Relaxed structures: P42/mnm MoO2(100) on Fm-3m SrO(100)

6 cells of MoO2(100) on 6 of SrO(100), with [001] along [01-3]; the film is strained by +2.7% and −2.9% in the plane and −0.2% along its normal. The learned potential PET-MAD placed the film on the substrate, for up to three pairs of terminations. DFT then relaxed up to 6 Å on each side of the interface, with the rest of the substrate held and the rest of the film rigid, and the same atoms of each slab alone.

The interface (30 Mo, 102 O and 42 Sr atoms), relaxed in r2SCAN+rVV10:
174
Lattice="3.6408 7.2816 0 -7.2816 7.2816 0 0 0 44.8" pbc="T T F"
Sr 0 0 7.117
Sr -3.641 3.641 7.117
Sr 0 3.641 7.117
Sr -3.641 7.282 7.117
Sr 0 7.282 7.117
Sr -3.641 10.922 7.117
O -1.821 5.457 7.188
O 1.819 5.457 7.188
O -5.462 9.098 7.188
O -1.821 9.098 7.188
O 1.819 9.098 7.188
O -1.821 12.738 7.188
O -0.001 0.001 9.668
Sr -1.82 1.822 9.667
O -3.642 3.642 9.668
O -0.001 3.642 9.668
Sr -5.461 5.463 9.667
Sr -1.82 5.463 9.667
Sr 1.821 5.463 9.667
O -3.642 7.283 9.668
O -0.001 7.283 9.668
Sr -5.461 9.104 9.667
Sr -1.82 9.104 9.667
O -3.642 10.924 9.668
Sr 0 0 12.248
O -1.82 1.82 12.248
Sr -3.641 3.641 12.248
Sr 0 3.641 12.248
O -5.461 5.461 12.248
O -1.82 5.461 12.248
O 1.82 5.461 12.248
Sr -3.641 7.282 12.248
Sr 0 7.282 12.248
O -5.461 9.102 12.248
O -1.82 9.102 12.248
Sr -3.641 10.922 12.248
O 0 0 14.823
Sr -1.82 1.82 14.823
O -3.641 3.641 14.823
O 0 3.641 14.823
Sr -5.461 5.461 14.823
Sr -1.82 5.461 14.823
Sr 1.82 5.461 14.823
O -3.641 7.282 14.823
O 0 7.282 14.823
Sr -5.461 9.102 14.823
Sr -1.82 9.102 14.823
O -3.641 10.922 14.823
Sr 0 0 17.397
O -1.82 1.82 17.397
Sr -3.641 3.641 17.397
Sr 0 3.641 17.397
O -5.461 5.461 17.397
O -1.82 5.461 17.397
O 1.82 5.461 17.397
Sr -3.641 7.282 17.397
Sr 0 7.282 17.397
O -5.461 9.102 17.397
O -1.82 9.102 17.397
Sr -3.641 10.922 17.397
O -0.007 0.012 19.992
Sr -1.818 1.832 19.967
O 0.002 3.638 19.982
O -3.646 3.658 19.985
Sr 1.83 5.441 19.968
Sr -1.81 5.452 19.984
O -3.638 7.279 19.964
O 0.013 7.264 20.002
Sr -5.467 9.108 19.989
Sr -1.808 9.092 19.964
O -3.625 10.899 19.999
Sr -1.83 12.749 19.961
O 1.886 5.422 22.386
O -1.753 9.061 22.408
O 1.768 9.123 22.394
O -1.875 12.77 22.396
O -1.81 5.455 22.463
Sr -3.645 7.277 22.533
O -5.452 9.106 22.466
Sr -3.651 3.664 22.554
Sr 0.044 7.252 22.561
Sr 3.602 7.3 22.575
Sr -3.602 10.885 22.591
Sr 0.005 3.637 22.664
O -0.369 2.372 25.047
O -4.457 4.655 24.994
O -3.446 7.246 25.048
O 2.103 7.19 24.989
O 0.692 4.817 25.074
O -2.564 9.838 25.205
Mo -0.716 1.007 26.389
Mo 0.49 3.435 26.425
Mo -3.712 5.843 26.385
Mo 1.714 5.872 26.368
Mo -2.603 8.3 26.408
Mo -1.339 10.772 26.4
O -2.036 6.498 27.138
O -6.275 8.906 27.125
O -0.856 8.958 27.087
O -5.057 11.363 27.11
O -3.849 13.788 27.112
O -3.231 4.074 27.16
O 0.588 6.543 27.639
O 1.784 8.963 27.646
O -0.62 4.109 27.69
O -4.863 6.515 27.667
O -3.655 8.951 27.721
O -2.437 11.413 27.704
Mo -2.254 3.415 28.796
Mo -1.02 5.872 28.793
Mo -5.295 8.243 28.795
Mo 0.176 8.275 28.778
Mo -4.065 10.718 28.803
Mo -2.84 13.157 28.788
O -2.62 5.16 29.784
O -6.879 7.585 29.797
O -1.418 7.597 29.783
O -5.668 10.008 29.771
O -0.21 10.01 29.779
O -4.448 12.449 29.78
O -1.106 2.741 30.156
O 0.112 5.172 30.156
O -4.144 7.592 30.17
O 1.321 7.6 30.152
O -2.932 10.031 30.161
O -1.714 12.46 30.168
Mo -0.741 1.02 31.218
Mo 0.473 3.447 31.218
Mo -3.774 5.875 31.218
Mo 1.687 5.875 31.218
Mo -2.561 8.302 31.218
Mo -1.347 10.729 31.218
O 0.793 1.74 32.318
O -3.455 4.168 32.318
O 2.006 4.168 32.318
O -2.241 6.595 32.318
O 3.22 6.595 32.318
O -1.028 9.022 32.318
O -0.709 4.179 32.623
O -4.957 6.606 32.623
O 0.505 6.606 32.623
O -3.743 9.034 32.623
O 1.718 9.034 32.623
O -2.529 11.461 32.623
Mo -2.268 3.464 33.638
Mo -1.055 5.891 33.638
Mo -5.302 8.318 33.638
Mo 0.159 8.318 33.638
Mo -4.089 10.745 33.638
Mo -2.875 13.172 33.638
O -2.578 5.162 34.812
O -6.826 7.589 34.812
O -1.364 7.589 34.812
O -5.612 10.016 34.812
O -0.151 10.016 34.812
O -4.398 12.443 34.812
O -1.136 2.754 35.184
O 0.078 5.181 35.184
O -4.17 7.609 35.184
O 1.291 7.609 35.184
O -2.956 10.036 35.184
O -1.743 12.463 35.184
Mo -0.725 1.008 36.061
Mo 0.489 3.435 36.061
Mo -3.759 5.862 36.061
Mo 1.702 5.862 36.061
Mo -2.545 8.289 36.061
Mo -1.332 10.716 36.061
O 0.02 2.156 37.397
O -4.228 4.584 37.397
O 1.233 4.584 37.397
O -3.015 7.011 37.397
O 2.447 7.011 37.397
O -1.801 9.438 37.397

The strained slab of P42/mnm MoO2(100) alone (30 Mo and 60 O atoms), relaxed in r2SCAN+rVV10:
90
Lattice="3.6408 7.2816 0 -7.2816 7.2816 0 0 0 25.6" pbc="T T F"
O -0.412 2.364 6.66
O -4.659 4.791 6.658
O 0.802 4.791 6.661
O -3.446 7.218 6.661
O 2.016 7.218 6.66
O -2.232 9.646 6.661
Mo -0.683 0.994 7.978
Mo 0.53 3.42 7.978
Mo -3.718 5.846 7.978
Mo 1.744 5.848 7.978
Mo -2.504 8.275 7.978
Mo -1.29 10.703 7.978
O -3.196 4.046 8.684
O -1.984 6.474 8.684
O -6.23 8.901 8.684
O -0.77 8.902 8.684
O -5.018 11.328 8.684
O -3.804 13.756 8.684
O -0.583 4.084 9.259
O -4.83 6.511 9.259
O 0.631 6.511 9.259
O -3.617 8.938 9.259
O 1.845 8.938 9.259
O -2.403 11.366 9.259
Mo -2.211 3.403 10.366
Mo -0.998 5.83 10.366
Mo -5.245 8.258 10.366
Mo 0.216 8.258 10.366
Mo -4.032 10.685 10.366
Mo -2.818 13.112 10.366
O -2.597 5.139 11.357
O -6.845 7.566 11.357
O -1.384 7.566 11.357
O -5.631 9.993 11.357
O -0.17 9.993 11.357
O -4.418 12.421 11.357
O -1.074 2.726 11.732
O 0.14 5.153 11.732
O -4.108 7.58 11.732
O 1.353 7.581 11.732
O -2.894 10.008 11.732
O -1.681 12.435 11.732
Mo -0.706 0.998 12.793
Mo 0.508 3.426 12.793
Mo -3.74 5.853 12.793
Mo 1.722 5.853 12.793
Mo -2.526 8.28 12.793
Mo -1.312 10.707 12.793
O 0.828 1.719 13.893
O -3.42 4.146 13.893
O 2.041 4.146 13.893
O -2.206 6.573 13.893
O 3.255 6.573 13.893
O -0.993 9 13.893
O -0.674 4.157 14.197
O -4.922 6.585 14.197
O 0.539 6.585 14.197
O -3.708 9.012 14.197
O 1.753 9.012 14.197
O -2.494 11.439 14.197
Mo -2.233 3.442 15.212
Mo -1.02 5.869 15.212
Mo -5.267 8.296 15.212
Mo 0.194 8.296 15.212
Mo -4.054 10.723 15.212
Mo -2.84 13.15 15.212
O -2.543 5.14 16.386
O -6.791 7.567 16.386
O -1.329 7.567 16.386
O -5.577 9.994 16.386
O -0.116 9.994 16.386
O -4.364 12.421 16.386
O -1.101 2.732 16.758
O 0.112 5.16 16.758
O -4.135 7.587 16.758
O 1.326 7.587 16.758
O -2.921 10.014 16.758
O -1.708 12.441 16.758
Mo -0.69 0.986 17.635
Mo 0.523 3.413 17.635
Mo -3.724 5.84 17.635
Mo 1.737 5.84 17.635
Mo -2.511 8.267 17.635
Mo -1.297 10.694 17.635
O 0.054 2.135 18.971
O -4.193 4.562 18.971
O 1.268 4.562 18.971
O -2.98 6.989 18.971
O 2.482 6.989 18.971
O -1.766 9.416 18.971
